Relaxed structures from a DFT study of Nb on Si's site in GeSi3 (P-4m2)

They can include metastable forms and reference structures, such as a clean host or a free molecule. Learned potentials proposed many of the starting structures, and made any amorphous part.

A periodic cell (Ge12NbSi35, charge -3), relaxed in DD-RSH-CAM:
48
Lattice="-3.8855 -7.7711 -5.4926 3.8855 -7.7711 5.4926 -7.7711 3.8855 5.4926" pbc="T T T"
Si -5.866 -5.835 -2.73
Si -1.965 -11.632 -1.487
Si -5.858 -7.772 -1.411
Si -1.903 -7.801 -1.384
Si -5.874 -3.896 -1.411
Si -1.902 -3.838 -1.366
Ge -3.881 -7.776 -0.013
Ge -7.796 -3.871 0.021
Ge -3.888 -3.884 -0.024
Ge 0.013 -7.829 0.054
Ge 0.02 -3.848 0.064
Si -0.021 -9.83 1.362
Si -3.902 -9.721 1.386
Si -7.773 -5.835 1.397
Si -3.867 -5.82 1.377
Si 0.014 -5.846 1.388
Si -3.862 -1.959 1.399
Si -7.738 -1.933 1.417
Si 0.004 -1.85 1.374
Nb 0.123 -13.655 1.51
Si -5.835 -9.734 2.729
Si -1.951 -9.741 2.729
Si -9.726 -5.792 2.715
Si -5.797 -5.825 2.713
Si -1.927 -5.837 2.742
Si -5.794 -1.943 2.737
Si -1.918 -1.925 2.733
Si 1.92 -5.859 2.762
Si -9.522 -1.922 2.894
Si -5.835 -11.69 4.03
Si -5.855 -7.77 4.031
Si 1.903 -7.846 4.007
Si -1.943 -7.798 4.059
Si -5.842 -3.896 4.065
Si -1.928 -3.874 4.053
Si -5.836 -0.008 4.079
Ge -7.822 -7.861 5.418
Ge -3.903 -7.785 5.467
Ge 0.01 -7.793 5.48
Ge -3.883 -3.899 5.474
Ge 0.014 -3.894 5.479
Ge -3.894 -0.038 5.524
Si -0.001 -5.852 6.876
Si -3.906 -5.848 6.876
Si -3.92 -1.976 6.91
Si -5.862 -5.89 8.188
Si -1.937 -5.86 8.195
Ge -3.926 -3.871 10.869

A periodic cell (Ge12NbSi35, charge -2, net moment 1 μB), relaxed in DD-RSH-CAM:
48
Lattice="-3.8855 -7.7711 -5.4926 3.8855 -7.7711 5.4926 -7.7711 3.8855 5.4926" pbc="T T T"
Si -1.953 -9.672 -2.761
Si -5.948 -5.83 -2.652
Si -1.963 -11.627 -1.469
Si -5.86 -7.784 -1.381
Si -1.9 -7.786 -1.377
Si -5.875 -3.869 -1.382
Si -1.899 -3.84 -1.364
Ge -3.874 -11.658 -0.004
Ge -3.878 -7.764 -0.004
Ge -7.801 -3.858 0.034
Ge -3.882 -3.87 -0.015
Ge 0.012 -7.808 0.054
Ge 0.021 -3.851 0.062
Si -0.023 -9.796 1.384
Si -3.904 -9.711 1.391
Si -7.769 -5.823 1.404
Si -3.855 -5.808 1.378
Si 0.019 -5.836 1.397
Si -7.751 -1.924 1.432
Si -3.875 -1.946 1.409
Si 0.003 -1.863 1.39
Nb 0.024 -13.615 1.492
Si 1.911 -9.758 2.711
Si -5.841 -9.718 2.745
Si -1.962 -9.727 2.744
Si -5.792 -5.802 2.717
Si -1.932 -1.922 2.747
Si -1.924 -5.829 2.75
Si 1.929 -5.847 2.768
Si -5.808 -1.933 2.756
Si -9.574 -1.918 2.884
Si -5.823 -11.683 4.036
Si 1.908 -7.829 4.026
Si -5.816 -7.747 4.028
Si -1.94 -7.785 4.072
Si -5.84 -3.885 4.078
Si -1.932 -3.872 4.069
Si -5.831 0.004 4.086
Ge -7.781 -7.785 5.378
Ge -3.893 -7.778 5.484
Ge 0.008 -7.787 5.486
Ge -3.887 -3.889 5.483
Ge -3.902 -0.026 5.533
Si -3.907 -5.837 6.878
Si -0.02 -5.846 6.879
Si -3.913 -1.969 6.911
Si -1.95 -5.851 8.205
Ge -3.908 -3.894 10.865
